Relaxed structures from a DFT study of these cases:
- Mo(CO)6 adsorbed on a full inhibitor layer of methanethiol (bound by MeSH + OH* → CH3S* + H2O; 4.5 per nm²) on amorphous Al2O3 with 7.2 OH per nm²
- the reaction [CH3S]* + Mo(CO)6 → [CH3S]Mo(CO)5* + CO at a full inhibitor layer of methanethiol (bound by MeSH + OH* → CH3S* + H2O; 4.5 per nm²) on amorphous Al2O3 with 7.2 OH per nm²
- the reaction Mo(CO)6 → Mo(CO)5* + CO at a full inhibitor layer of methanethiol (bound by MeSH + OH* → CH3S* + H2O; 4.5 per nm²) on amorphous Al2O3 with 7.2 OH per nm²
- Mo(CO)6 adsorbed on a full inhibitor layer of methanethiol (bound by MeSH + OH* → CH3S* + H2O; 4.5 per nm²), less one molecule per cell, on amorphous Al2O3 with 7.2 OH per nm²
- the reaction [CH3S]* + Mo(CO)6 → [CH3S]Mo(CO)5* + CO at a full inhibitor layer of methanethiol (bound by MeSH + OH* → CH3S* + H2O; 4.5 per nm²), less one molecule per cell, on amorphous Al2O3 with 7.2 OH per nm²
- the reaction Mo(CO)6 → Mo(CO)5* + CO at a full inhibitor layer of methanethiol (bound by MeSH + OH* → CH3S* + H2O; 4.5 per nm²), less one molecule per cell, on amorphous Al2O3 with 7.2 OH per nm²

They can include metastable forms and reference structures, such as a clean host or a free molecule. Learned potentials proposed many of the starting structures, and made any amorphous part.

A slab (Al36C11H24MoO62S5), relaxed in r2SCAN+rVV10 with the first 52 atoms held:
139
Lattice="10.3634 0 0 -0.0736 10.699 0 0 0 32.5" pbc="T T F"
H 0.559 4.656 6
H 9.607 0.713 6.199
H 5.632 10.403 6.731
O 0.467 5.129 6.829
O 9.748 10.666 6.761
H 9.216 6.821 7.071
O 5.081 10.394 7.52
H 5.85 3.325 7.611
H 1.074 0.032 7.696
O 8.667 6.339 7.703
O 9.895 2.857 7.856
O 7.309 9.059 7.923
O 7.394 1.112 8.008
O 5.21 2.731 8.013
O 2.407 3.369 8.13
Al 9.449 4.684 8.081
Al 1.776 5.05 8.104
O 2.843 6.349 8.106
Al 8.641 10.293 8.097
O 1.708 0.529 8.281
Al 1.059 2.227 8.485
Al 5.694 1.061 8.626
O 7.882 4.029 8.639
O 9.609 8.793 8.656
Al 8.473 2.212 8.85
Al 5.698 9.097 8.78
Al 8.071 7.672 8.858
O 3.776 9.044 9.201
Al 3.864 3.176 9.336
O 0.419 4.942 9.326
O 9.387 0.712 9.424
Al 3.141 7.388 9.432
O 4.031 1.361 9.509
O 6.329 7.542 9.528
Al 2.936 10.63 9.5
O 5.972 10.427 9.972
Al 6.879 4.149 10.114
O 0.801 2.328 10.245
O 5.134 4.168 10.174
Al 10.305 8.272 10.16
O 1.593 7.613 10.329
O 9.011 7.104 10.36
O 7.605 2.534 10.503
O 2.728 4.054 10.619
Al 0.226 0.58 10.739
O 4.096 6.629 10.674
Al 0.954 4.024 10.781
O 1.936 10.629 10.955
O 7.274 5.504 11.122
Al 5.875 6.843 11.183
O 9.971 9.604 11.252
Al 4.009 4.947 11.604
Al 8.895 5.899 11.684
Al 5.873 10.138 11.65
O 10.047 4.501 11.922
Al 8.048 1.867 12.087
Al 1.979 7.26 12.067
O 9.738 1.283 12.235
O 6.395 8.498 12.167
O 6.839 0.664 12.544
O 2.461 5.646 12.564
O 5.244 5.972 12.637
O 4.426 10.565 12.642
O 0.322 7.45 12.714
Al 2.571 10.407 12.679
O 4.527 3.611 12.779
Al 10.073 9.107 12.906
O 2.814 8.53 13.005
O 7.695 3.193 13.18
O 2.345 1.407 13.345
O 8.599 5.902 13.422
O 0.912 10.181 13.534
Al 0.403 1.187 13.745
Al 3.552 2.567 13.795
Al 6.071 3.505 13.777
Al 9.505 4.301 13.812
Al 7.017 8.568 13.907
O 8.782 8.557 13.946
Al 5.604 0.44 14.009
Al 2.157 5.367 14.287
Al 5.168 6.228 14.35
O 0.201 2.866 14.35
Al 9.704 6.928 14.431
O 5.158 2.053 14.513
O 0.456 5.494 14.558
H 1.557 3.301 14.715
O 2.531 3.692 14.726
Al 2.948 8.222 14.771
O 6.81 10.166 14.764
O 3.438 6.493 14.892
O 5.986 7.614 14.863
O 6.063 4.819 14.984
O 9.557 0.769 15.068
O 8.659 3.999 15.432
S 4.029 9.968 15.732
Al 8.124 10.676 15.846
H 1.886 0.324 15.868
Al 9.42 2.458 15.874
O 8.601 6.631 15.904
S 0.932 8.241 15.852
Al 7.533 5.183 16.013
C 2.804 0.342 16.447
H 3.206 1.354 16.503
O 7.82 1.617 16.506
H 8.474 7.42 16.49
H 1.001 6.061 16.952
H 7.307 1.909 17.265
C 1.197 7.09 17.251
H 6.121 8.523 17.252
O 3.547 4.413 17.398
S 8.432 9.239 17.528
H 2.507 10.691 17.45
S 0.41 2.704 17.643
H 2.216 7.193 17.621
H 0.494 7.385 18.028
S 6.852 4.975 18.104
C 6.694 8.977 18.058
C 3.579 3.947 18.438
H 6.239 9.916 18.364
H 9.254 5.035 18.579
H 9.476 1.068 18.915
H 8.472 6.595 18.942
H 6.721 8.3 18.91
C 9.705 2.129 19.013
H 8.781 2.705 19.05
C 8.364 5.511 18.992
O 6.274 1.595 19.307
C 5.388 2.191 19.726
O 2.115 0.49 19.87
H 10.244 2.289 19.945
C 2.663 1.486 19.986
H 8.255 5.216 20.034
Mo 3.73 3.199 20.353
C 1.984 4.201 20.792
C 4.864 4.837 20.874
O 1.005 4.753 20.992
O 5.493 5.723 21.222
C 3.944 2.547 22.285
O 4.083 2.196 23.363

A slab (Al36C11H24MoO62S5), relaxed in r2SCAN+rVV10 with the first 52 atoms held:
139
Lattice="10.3634 0 0 -0.0736 10.699 0 0 0 32.5" pbc="T T F"
H 0.559 4.656 6
H 9.607 0.713 6.199
H 5.632 10.403 6.731
O 0.467 5.129 6.829
O 9.748 10.666 6.761
H 9.216 6.821 7.071
O 5.081 10.394 7.52
H 5.85 3.325 7.611
H 1.074 0.032 7.696
O 8.667 6.339 7.703
O 9.895 2.857 7.856
O 7.309 9.059 7.923
O 7.394 1.112 8.008
O 5.21 2.731 8.013
O 2.407 3.369 8.13
Al 9.449 4.684 8.081
Al 1.776 5.05 8.104
O 2.843 6.349 8.106
Al 8.641 10.293 8.097
O 1.708 0.529 8.281
Al 1.059 2.227 8.485
Al 5.694 1.061 8.626
O 7.882 4.029 8.639
O 9.609 8.793 8.656
Al 8.473 2.212 8.85
Al 5.698 9.097 8.78
Al 8.071 7.672 8.858
O 3.776 9.044 9.201
Al 3.864 3.176 9.336
O 0.419 4.942 9.326
O 9.387 0.712 9.424
Al 3.141 7.388 9.432
O 4.031 1.361 9.509
O 6.329 7.542 9.528
Al 2.936 10.63 9.5
O 5.972 10.427 9.972
Al 6.879 4.149 10.114
O 0.801 2.328 10.245
O 5.134 4.168 10.174
Al 10.305 8.272 10.16
O 1.593 7.613 10.329
O 9.011 7.104 10.36
O 7.605 2.534 10.503
O 2.728 4.054 10.619
Al 0.226 0.58 10.739
O 4.096 6.629 10.674
Al 0.954 4.024 10.781
O 1.936 10.629 10.955
O 7.274 5.504 11.122
Al 5.875 6.843 11.183
O 9.971 9.604 11.252
Al 4.009 4.947 11.604
Al 8.893 5.906 11.68
Al 5.88 10.138 11.65
O 10.034 4.495 11.92
Al 8.053 1.868 12.084
Al 1.977 7.25 12.068
O 9.75 1.292 12.246
O 6.402 8.496 12.166
O 6.843 0.669 12.541
O 2.459 5.642 12.563
O 5.243 5.97 12.638
O 4.431 10.553 12.638
O 0.31 7.439 12.703
Al 2.579 10.402 12.678
O 4.544 3.586 12.75
Al 10.07 9.094 12.901
O 2.806 8.528 13
O 7.719 3.199 13.183
O 2.344 1.394 13.357
O 8.584 5.913 13.417
O 0.907 10.161 13.54
Al 0.428 1.16 13.742
Al 3.533 2.601 13.822
Al 6.067 3.494 13.762
Al 9.467 4.315 13.79
Al 7.015 8.556 13.905
Al 5.594 0.441 14.005
O 8.784 8.559 13.955
O 0.253 2.876 14.348
Al 2.169 5.326 14.298
Al 5.161 6.217 14.353
Al 9.711 6.921 14.43
O 5.163 2.052 14.511
O 0.447 5.477 14.536
H 1.215 3.243 14.599
O 2.564 3.707 14.731
Al 2.941 8.215 14.764
O 6.806 10.161 14.753
O 3.435 6.5 14.889
O 5.998 7.595 14.867
O 6.073 4.808 14.973
O 9.544 0.816 15.056
O 8.668 3.978 15.424
S 4.026 9.961 15.727
S 0.925 8.234 15.848
Al 8.125 10.664 15.824
H 1.899 0.344 15.857
Al 9.381 2.447 15.939
O 8.61 6.61 15.905
Al 7.533 5.169 16.006
C 2.807 0.335 16.451
H 3.219 1.341 16.534
O 7.807 1.589 16.532
H 8.481 7.401 16.487
H 1.004 6.05 16.938
C 1.197 7.079 17.242
H 6.151 8.464 17.245
H 7.285 1.841 17.3
H 2.489 10.661 17.441
O 3.508 4.482 17.455
S 8.447 9.232 17.505
H 2.217 7.183 17.608
S 0.393 2.699 17.675
H 0.495 7.367 18.022
C 6.706 8.973 18.03
S 6.867 4.949 18.101
H 6.229 9.919 18.274
C 3.556 3.966 18.469
H 9.261 5.031 18.61
H 8.474 6.604 18.894
H 6.735 8.349 18.923
H 9.46 1.065 18.953
C 9.683 2.127 19.046
C 8.364 5.524 18.988
H 8.758 2.701 19.078
O 6.243 1.559 19.221
C 5.367 2.146 19.672
O 2.078 0.466 19.86
C 2.639 1.455 19.978
H 10.223 2.295 19.976
H 8.237 5.275 20.041
Mo 3.733 3.149 20.359
C 2.004 4.157 20.851
C 4.894 4.759 20.905
O 1.034 4.715 21.076
O 5.543 5.626 21.265
C 3.978 2.446 22.267
O 4.126 2.065 23.334

A slab (Al36C11H24MoO62S5), relaxed in r2SCAN+rVV10 with the first 52 atoms held:
139
Lattice="10.3634 0 0 -0.0736 10.699 0 0 0 32.5" pbc="T T F"
H 0.559 4.656 6
H 9.607 0.713 6.199
H 5.632 10.403 6.731
O 0.467 5.129 6.829
O 9.748 10.666 6.761
H 9.216 6.821 7.071
O 5.081 10.394 7.52
H 5.85 3.325 7.611
H 1.074 0.032 7.696
O 8.667 6.339 7.703
O 9.895 2.857 7.856
O 7.309 9.059 7.923
O 7.394 1.112 8.008
O 5.21 2.731 8.013
O 2.407 3.369 8.13
Al 9.449 4.684 8.081
Al 1.776 5.05 8.104
O 2.843 6.349 8.106
Al 8.641 10.293 8.097
O 1.708 0.529 8.281
Al 1.059 2.227 8.485
Al 5.694 1.061 8.626
O 7.882 4.029 8.639
O 9.609 8.793 8.656
Al 8.473 2.212 8.85
Al 5.698 9.097 8.78
Al 8.071 7.672 8.858
O 3.776 9.044 9.201
Al 3.864 3.176 9.336
O 0.419 4.942 9.326
O 9.387 0.712 9.424
Al 3.141 7.388 9.432
O 4.031 1.361 9.509
O 6.329 7.542 9.528
Al 2.936 10.63 9.5
O 5.972 10.427 9.972
Al 6.879 4.149 10.114
O 0.801 2.328 10.245
O 5.134 4.168 10.174
Al 10.305 8.272 10.16
O 1.593 7.613 10.329
O 9.011 7.104 10.36
O 7.605 2.534 10.503
O 2.728 4.054 10.619
Al 0.226 0.58 10.739
O 4.096 6.629 10.674
Al 0.954 4.024 10.781
O 1.936 10.629 10.955
O 7.274 5.504 11.122
Al 5.875 6.843 11.183
O 9.971 9.604 11.252
Al 4.009 4.947 11.604
Al 8.895 5.899 11.684
Al 5.873 10.139 11.651
O 10.047 4.501 11.921
Al 8.047 1.868 12.087
Al 1.979 7.26 12.067
O 9.738 1.283 12.235
O 6.394 8.498 12.168
O 6.839 0.664 12.544
O 2.461 5.646 12.564
O 5.244 5.972 12.637
O 4.426 10.565 12.643
O 0.322 7.45 12.714
Al 2.571 10.407 12.679
O 4.527 3.611 12.78
Al 10.073 9.107 12.906
O 2.814 8.53 13.005
O 7.696 3.194 13.18
O 2.345 1.408 13.346
O 8.599 5.903 13.421
O 0.912 10.182 13.533
Al 0.401 1.188 13.745
Al 3.553 2.567 13.796
Al 6.071 3.505 13.778
Al 9.503 4.3 13.812
Al 7.017 8.567 13.908
O 8.782 8.556 13.946
Al 5.604 0.439 14.01
O 0.198 2.866 14.35
Al 2.157 5.367 14.288
Al 5.168 6.228 14.35
Al 9.704 6.928 14.431
O 5.158 2.053 14.514
O 0.456 5.494 14.559
H 1.561 3.302 14.72
O 2.533 3.692 14.728
Al 2.948 8.222 14.771
O 6.81 10.166 14.764
O 3.438 6.493 14.892
O 5.988 7.612 14.865
O 6.062 4.819 14.985
O 9.557 0.768 15.068
O 8.658 4 15.433
S 4.033 9.964 15.734
H 1.911 0.367 15.849
Al 8.123 10.677 15.847
Al 9.419 2.458 15.873
O 8.601 6.632 15.904
S 0.932 8.243 15.851
Al 7.532 5.184 16.015
C 2.809 0.334 16.458
O 7.819 1.618 16.504
H 8.474 7.422 16.489
H 3.233 1.332 16.573
H 0.977 6.067 16.96
H 7.306 1.912 17.263
C 1.199 7.093 17.252
H 6.121 8.529 17.262
O 3.547 4.416 17.395
H 2.47 10.643 17.435
S 8.435 9.242 17.529
S 0.408 2.706 17.643
H 2.227 7.176 17.603
H 0.516 7.405 18.04
S 6.853 4.981 18.106
C 6.699 8.98 18.066
C 3.586 3.946 18.434
H 6.246 9.919 18.376
H 9.249 5.016 18.61
H 9.476 1.068 18.913
H 8.492 6.602 18.902
H 6.729 8.301 18.916
C 9.706 2.128 19.014
C 8.363 5.524 18.993
H 8.782 2.704 19.056
O 6.288 1.597 19.314
C 5.399 2.19 19.73
O 2.124 0.482 19.859
H 10.249 2.284 19.945
C 2.671 1.479 19.976
H 8.234 5.273 20.044
Mo 3.735 3.194 20.347
C 1.986 4.193 20.784
C 4.865 4.831 20.878
O 1.007 4.746 20.98
O 5.49 5.719 21.229
C 3.944 2.545 22.282
O 4.071 2.196 23.361

A slab (Al36C5H24O56S5), relaxed in r2SCAN+rVV10 with the first 52 atoms held:
126
Lattice="10.3634 0 0 -0.0736 10.699 0 0 0 27.5" pbc="T T F"
H 0.559 4.656 6
H 9.607 0.713 6.199
H 5.632 10.403 6.731
O 0.467 5.129 6.829
O 9.748 10.666 6.761
H 9.216 6.821 7.071
O 5.081 10.394 7.52
H 5.85 3.325 7.611
H 1.074 0.032 7.696
O 8.667 6.339 7.703
O 9.895 2.857 7.856
O 7.309 9.059 7.923
O 7.394 1.112 8.008
O 5.21 2.731 8.013
O 2.407 3.369 8.13
Al 9.449 4.684 8.081
Al 1.776 5.05 8.104
O 2.843 6.349 8.106
Al 8.641 10.293 8.097
O 1.708 0.529 8.281
Al 1.059 2.227 8.485
Al 5.694 1.061 8.626
O 7.882 4.029 8.639
O 9.609 8.793 8.656
Al 8.473 2.212 8.85
Al 5.698 9.097 8.78
Al 8.071 7.672 8.858
O 3.776 9.044 9.201
Al 3.864 3.176 9.336
O 0.419 4.942 9.326
O 9.387 0.712 9.424
Al 3.141 7.388 9.432
O 4.031 1.361 9.509
O 6.329 7.542 9.528
Al 2.936 10.63 9.5
O 5.972 10.427 9.972
Al 6.879 4.149 10.114
O 0.801 2.328 10.245
O 5.134 4.168 10.174
Al 10.305 8.272 10.16
O 1.593 7.613 10.329
O 9.011 7.104 10.36
O 7.605 2.534 10.503
O 2.728 4.054 10.619
Al 0.226 0.58 10.739
O 4.096 6.629 10.674
Al 0.954 4.024 10.781
O 1.936 10.629 10.955
O 7.274 5.504 11.122
Al 5.875 6.843 11.183
O 9.971 9.604 11.252
Al 4.009 4.947 11.604
Al 5.874 10.136 11.649
Al 8.895 5.902 11.685
O 10.048 4.503 11.921
Al 8.049 1.866 12.085
Al 1.976 7.259 12.067
O 9.739 1.282 12.237
O 6.398 8.499 12.169
O 6.84 0.661 12.543
O 2.46 5.645 12.565
O 5.244 5.971 12.637
O 4.427 10.564 12.642
O 0.319 7.448 12.711
Al 2.572 10.405 12.681
O 4.521 3.61 12.779
Al 10.073 9.104 12.906
O 2.814 8.527 13.007
O 7.692 3.195 13.172
O 2.349 1.407 13.352
O 8.597 5.902 13.422
O 0.913 10.179 13.532
Al 0.409 1.187 13.747
Al 3.554 2.568 13.803
Al 6.069 3.51 13.767
Al 9.508 4.3 13.806
Al 7.016 8.574 13.911
Al 5.606 0.442 14.005
O 8.781 8.554 13.951
O 0.209 2.87 14.338
Al 2.155 5.369 14.287
Al 5.169 6.233 14.348
Al 9.692 6.924 14.44
O 5.163 2.056 14.511
O 0.454 5.495 14.559
H 1.575 3.305 14.739
O 2.544 3.699 14.75
Al 2.943 8.222 14.773
O 6.814 10.177 14.769
O 3.436 6.492 14.896
O 5.976 7.625 14.863
O 6.06 4.82 14.978
O 9.571 0.769 15.076
O 8.665 3.994 15.423
S 4.022 9.969 15.73
Al 8.127 10.693 15.849
Al 9.447 2.465 15.872
O 8.578 6.617 15.915
S 0.924 8.235 15.855
H 1.86 0.264 15.957
Al 7.526 5.155 16.022
H 3.181 1.375 16.437
C 2.814 0.35 16.468
O 7.851 1.634 16.519
H 8.444 7.409 16.494
H 1.013 6.049 16.944
H 7.267 2.043 17.165
C 1.187 7.079 17.25
H 6.087 8.641 17.302
H 2.678 0.064 17.508
S 8.436 9.241 17.52
S 0.489 2.727 17.59
H 2.196 7.198 17.64
H 0.464 7.355 18.016
S 6.828 4.821 18.092
C 6.704 9.058 18.095
H 6.299 10.015 18.421
H 9.232 4.928 18.56
H 9.714 0.961 18.839
H 6.719 8.373 18.942
C 9.918 2.019 18.995
C 8.332 5.369 18.989
H 8.411 6.456 18.966
H 8.979 2.551 19.147
H 0.171 2.137 19.885
H 8.233 5.044 20.024

A slab (Al36C5H24O56S5), relaxed in r2SCAN+rVV10 with the first 52 atoms held:
126
Lattice="10.3634 0 0 -0.0736 10.699 0 0 0 27.5" pbc="T T F"
H 0.559 4.656 6
H 9.607 0.713 6.199
H 5.632 10.403 6.731
O 0.467 5.129 6.829
O 9.748 10.666 6.761
H 9.216 6.821 7.071
O 5.081 10.394 7.52
H 5.85 3.325 7.611
H 1.074 0.032 7.696
O 8.667 6.339 7.703
O 9.895 2.857 7.856
O 7.309 9.059 7.923
O 7.394 1.112 8.008
O 5.21 2.731 8.013
O 2.407 3.369 8.13
Al 9.449 4.684 8.081
Al 1.776 5.05 8.104
O 2.843 6.349 8.106
Al 8.641 10.293 8.097
O 1.708 0.529 8.281
Al 1.059 2.227 8.485
Al 5.694 1.061 8.626
O 7.882 4.029 8.639
O 9.609 8.793 8.656
Al 8.473 2.212 8.85
Al 5.698 9.097 8.78
Al 8.071 7.672 8.858
O 3.776 9.044 9.201
Al 3.864 3.176 9.336
O 0.419 4.942 9.326
O 9.387 0.712 9.424
Al 3.141 7.388 9.432
O 4.031 1.361 9.509
O 6.329 7.542 9.528
Al 2.936 10.63 9.5
O 5.972 10.427 9.972
Al 6.879 4.149 10.114
O 0.801 2.328 10.245
O 5.134 4.168 10.174
Al 10.305 8.272 10.16
O 1.593 7.613 10.329
O 9.011 7.104 10.36
O 7.605 2.534 10.503
O 2.728 4.054 10.619
Al 0.226 0.58 10.739
O 4.096 6.629 10.674
Al 0.954 4.024 10.781
O 1.936 10.629 10.955
O 7.274 5.504 11.122
Al 5.875 6.843 11.183
O 9.971 9.604 11.252
Al 4.009 4.947 11.604
Al 8.89 5.91 11.677
Al 5.882 10.14 11.65
O 10.043 4.53 11.899
Al 8.058 1.877 12.087
Al 1.989 7.249 12.073
O 9.732 1.255 12.229
O 6.41 8.507 12.175
O 6.854 0.664 12.541
O 2.461 5.621 12.586
O 5.245 5.972 12.634
O 0.344 7.462 12.734
Al 2.588 10.419 12.678
O 4.442 10.578 12.652
O 4.495 3.621 12.807
Al 10.097 9.122 12.908
O 2.831 8.53 12.996
O 7.676 3.211 13.162
O 2.367 1.43 13.385
O 8.611 5.931 13.416
O 0.941 10.2 13.518
Al 0.435 1.222 13.731
Al 6.066 3.534 13.769
Al 9.501 4.323 13.782
Al 3.574 2.569 13.858
Al 7.047 8.595 13.919
Al 5.651 0.452 14.004
O 8.81 8.577 13.958
O 0.106 2.886 14.213
Al 2.161 5.338 14.312
Al 5.169 6.255 14.345
Al 9.721 6.942 14.438
O 5.196 2.058 14.525
O 0.47 5.505 14.585
Al 2.946 8.227 14.76
O 6.878 10.211 14.78
O 2.756 3.755 14.941
O 3.435 6.506 14.89
O 5.995 7.642 14.851
O 6.064 4.846 14.973
O 9.69 0.764 15.14
O 8.668 4.044 15.424
H 2.163 3.39 15.656
S 4.103 9.92 15.726
Al 9.495 2.517 15.779
Al 8.275 0.018 15.864
H 2.036 0.411 15.931
O 8.598 6.655 15.915
S 0.943 8.281 15.864
Al 7.528 5.204 16.01
C 2.942 0.3 16.521
O 7.958 1.671 16.53
H 8.463 7.45 16.488
H 3.413 1.27 16.684
H 1.013 6.105 16.968
H 7.334 2.125 17.106
S 0.694 3.023 17.334
C 1.217 7.133 17.263
S 8.49 9.275 17.543
H 2.609 10.565 17.483
H 2.238 7.229 17.628
H 6.132 9.925 17.774
H 0.54 0.677 18.009
H 0.518 7.427 18.044
H 6.365 8.188 17.98
S 6.763 4.884 18.058
C 6.782 9.168 18.21
C 0.668 1.631 18.517
H 9.138 4.897 18.658
C 8.237 5.388 19.027
H 8.366 6.47 18.986
H 1.606 1.628 19.07
H 10.208 1.771 19.214
H 6.83 9.31 19.288
H 8.066 5.092 20.061

A slab (Al36C11H24MoO62S5), relaxed in r2SCAN+rVV10 with the first 52 atoms held:
139
Lattice="10.3634 0 0 -0.0736 10.699 0 0 0 32.5" pbc="T T F"
H 0.559 4.656 6
H 9.607 0.713 6.199
H 5.632 10.403 6.731
O 0.467 5.129 6.829
O 9.748 10.666 6.761
H 9.216 6.821 7.071
O 5.081 10.394 7.52
H 5.85 3.325 7.611
H 1.074 0.032 7.696
O 8.667 6.339 7.703
O 9.895 2.857 7.856
O 7.309 9.059 7.923
O 7.394 1.112 8.008
O 5.21 2.731 8.013
O 2.407 3.369 8.13
Al 9.449 4.684 8.081
Al 1.776 5.05 8.104
O 2.843 6.349 8.106
Al 8.641 10.293 8.097
O 1.708 0.529 8.281
Al 1.059 2.227 8.485
Al 5.694 1.061 8.626
O 7.882 4.029 8.639
O 9.609 8.793 8.656
Al 8.473 2.212 8.85
Al 5.698 9.097 8.78
Al 8.071 7.672 8.858
O 3.776 9.044 9.201
Al 3.864 3.176 9.336
O 0.419 4.942 9.326
O 9.387 0.712 9.424
Al 3.141 7.388 9.432
O 4.031 1.361 9.509
O 6.329 7.542 9.528
Al 2.936 10.63 9.5
O 5.972 10.427 9.972
Al 6.879 4.149 10.114
O 0.801 2.328 10.245
O 5.134 4.168 10.174
Al 10.305 8.272 10.16
O 1.593 7.613 10.329
O 9.011 7.104 10.36
O 7.605 2.534 10.503
O 2.728 4.054 10.619
Al 0.226 0.58 10.739
O 4.096 6.629 10.674
Al 0.954 4.024 10.781
O 1.936 10.629 10.955
O 7.274 5.504 11.122
Al 5.875 6.843 11.183
O 9.971 9.604 11.252
Al 4.009 4.947 11.604
Al 5.871 10.141 11.648
Al 8.891 5.908 11.672
O 10.032 4.514 11.889
Al 8.044 1.874 12.083
Al 1.995 7.246 12.07
O 9.72 1.263 12.238
O 6.399 8.505 12.162
O 6.829 0.682 12.527
O 2.464 5.619 12.585
O 5.252 5.956 12.636
O 4.426 10.579 12.639
O 0.343 7.448 12.715
Al 2.574 10.427 12.688
O 4.504 3.608 12.802
Al 10.093 9.108 12.903
O 2.805 8.546 12.995
O 7.705 3.224 13.16
O 2.367 1.429 13.393
O 8.61 5.903 13.412
O 0.889 10.225 13.549
Al 0.399 1.232 13.738
Al 6.079 3.543 13.757
Al 9.468 4.296 13.752
Al 3.585 2.564 13.869
O 8.806 8.543 13.92
Al 7.051 8.587 13.903
Al 5.624 0.435 14.002
O 0.184 2.917 14.201
Al 2.165 5.336 14.316
Al 5.185 6.235 14.355
Al 9.743 6.924 14.41
O 5.226 2.061 14.531
O 0.465 5.47 14.569
O 6.872 10.198 14.734
O 5.997 7.635 14.832
Al 2.975 8.221 14.76
O 2.803 3.77 14.95
O 3.452 6.499 14.877
O 6.103 4.834 14.983
O 9.539 0.927 15.247
O 8.645 3.955 15.468
H 2.294 3.447 15.74
S 4.095 9.949 15.703
H 2.007 0.401 15.784
Al 9.732 2.632 15.804
S 0.968 8.266 15.824
Al 8.143 0.061 15.941
O 8.662 6.628 15.874
Al 7.564 5.211 16.039
C 2.874 0.303 16.43
H 6.728 1.93 16.441
H 8.586 7.423 16.463
H 3.322 1.275 16.637
O 7.332 1.334 16.896
H 1.021 6.128 16.995
H 6.501 7.905 17.249
C 1.251 7.16 17.255
S 0.765 3.11 17.446
H 2.499 10.548 17.368
S 8.54 9.216 17.455
H 2.281 7.245 17.597
H 6.14 9.591 17.631
O 4.192 3.461 17.808
C 6.805 8.761 17.844
H 0.577 7.493 18.041
H 0.524 0.757 18.094
S 6.841 5.296 18.109
C 5.019 2.799 18.257
C 0.854 1.674 18.578
H 8.51 6.981 18.703
H 9.196 5.339 18.758
H 1.885 1.569 18.909
H 6.746 8.513 18.901
C 8.317 5.945 18.972
C 4.832 0.115 19.097
Mo 6.312 1.477 19.127
O 3.901 10.063 19.287
H 0.222 1.88 19.438
C 4.182 6.877 19.626
C 7.818 2.759 19.716
H 8.106 5.892 20.038
C 7.442 0.093 20.126
O 8.63 3.334 20.284
O 4.823 7.055 20.535
C 5.508 1.941 20.837
O 7.916 10.046 20.802
O 5.023 2.235 21.84

A slab (Al36C10H24MoO61S5), relaxed in r2SCAN+rVV10 with the first 52 atoms held:
137
Lattice="10.3634 0 0 -0.0736 10.699 0 0 0 32.5" pbc="T T F"
H 0.559 4.656 6
H 9.607 0.713 6.199
H 5.632 10.403 6.731
O 0.467 5.129 6.829
O 9.748 10.666 6.761
H 9.216 6.821 7.071
O 5.081 10.394 7.52
H 5.85 3.325 7.611
H 1.074 0.032 7.696
O 8.667 6.339 7.703
O 9.895 2.857 7.856
O 7.309 9.059 7.923
O 7.394 1.112 8.008
O 5.21 2.731 8.013
O 2.407 3.369 8.13
Al 9.449 4.684 8.081
Al 1.776 5.05 8.104
O 2.843 6.349 8.106
Al 8.641 10.293 8.097
O 1.708 0.529 8.281
Al 1.059 2.227 8.485
Al 5.694 1.061 8.626
O 7.882 4.029 8.639
O 9.609 8.793 8.656
Al 8.473 2.212 8.85
Al 5.698 9.097 8.78
Al 8.071 7.672 8.858
O 3.776 9.044 9.201
Al 3.864 3.176 9.336
O 0.419 4.942 9.326
O 9.387 0.712 9.424
Al 3.141 7.388 9.432
O 4.031 1.361 9.509
O 6.329 7.542 9.528
Al 2.936 10.63 9.5
O 5.972 10.427 9.972
Al 6.879 4.149 10.114
O 0.801 2.328 10.245
O 5.134 4.168 10.174
Al 10.305 8.272 10.16
O 1.593 7.613 10.329
O 9.011 7.104 10.36
O 7.605 2.534 10.503
O 2.728 4.054 10.619
Al 0.226 0.58 10.739
O 4.096 6.629 10.674
Al 0.954 4.024 10.781
O 1.936 10.629 10.955
O 7.274 5.504 11.122
Al 5.875 6.843 11.183
O 9.971 9.604 11.252
Al 4.009 4.947 11.604
Al 5.872 10.141 11.648
Al 8.891 5.907 11.672
O 10.031 4.515 11.889
Al 8.045 1.874 12.083
Al 1.995 7.246 12.07
O 9.721 1.263 12.238
O 6.401 8.506 12.162
O 6.83 0.682 12.527
O 2.463 5.618 12.585
O 5.251 5.956 12.635
O 4.427 10.58 12.638
O 0.344 7.448 12.717
Al 2.574 10.427 12.688
O 4.504 3.608 12.802
Al 10.093 9.108 12.903
O 2.807 8.546 12.994
O 7.706 3.225 13.159
O 2.367 1.429 13.394
O 8.609 5.903 13.412
O 0.889 10.225 13.549
Al 0.401 1.232 13.738
Al 6.079 3.544 13.757
Al 9.464 4.295 13.753
Al 3.585 2.564 13.869
O 8.807 8.542 13.922
Al 7.051 8.589 13.904
Al 5.627 0.436 14.002
O 0.182 2.918 14.2
Al 2.164 5.335 14.315
Al 5.185 6.236 14.354
Al 9.741 6.923 14.412
O 5.227 2.062 14.531
O 0.465 5.471 14.571
O 6.875 10.2 14.735
O 5.99 7.64 14.828
Al 2.978 8.221 14.757
O 3.451 6.498 14.877
O 2.802 3.769 14.95
O 6.102 4.836 14.982
O 9.542 0.926 15.247
O 8.642 3.954 15.469
H 2.291 3.445 15.739
S 4.094 9.952 15.699
H 2 0.391 15.8
Al 9.731 2.632 15.804
S 0.972 8.268 15.825
Al 8.147 0.061 15.943
O 8.659 6.624 15.876
Al 7.559 5.206 16.046
C 2.877 0.306 16.434
H 6.737 1.935 16.453
H 8.587 7.419 16.465
H 3.322 1.283 16.625
O 7.342 1.334 16.901
H 1.103 6.13 16.999
C 1.264 7.174 17.263
H 6.532 7.865 17.266
S 0.767 3.112 17.442
H 2.52 10.559 17.381
S 8.546 9.213 17.453
H 2.275 7.323 17.639
H 6.138 9.558 17.567
O 4.184 3.426 17.841
C 6.812 8.75 17.83
H 0.546 7.468 18.026
H 0.54 0.756 18.085
S 6.825 5.29 18.11
C 5.014 2.765 18.287
C 0.848 1.677 18.577
H 9.19 5.341 18.728
H 8.486 6.977 18.718
H 1.873 1.585 18.93
H 6.73 8.541 18.894
C 8.308 5.933 18.967
C 4.862 0.064 19.087
Mo 6.322 1.449 19.138
O 3.944 9.993 19.257
H 0.196 1.875 19.423
C 7.808 2.751 19.735
H 8.115 5.856 20.034
C 7.482 0.078 20.124
O 8.618 3.333 20.298
O 7.983 10.046 20.791
C 5.513 1.872 20.856
O 5.023 2.134 21.866
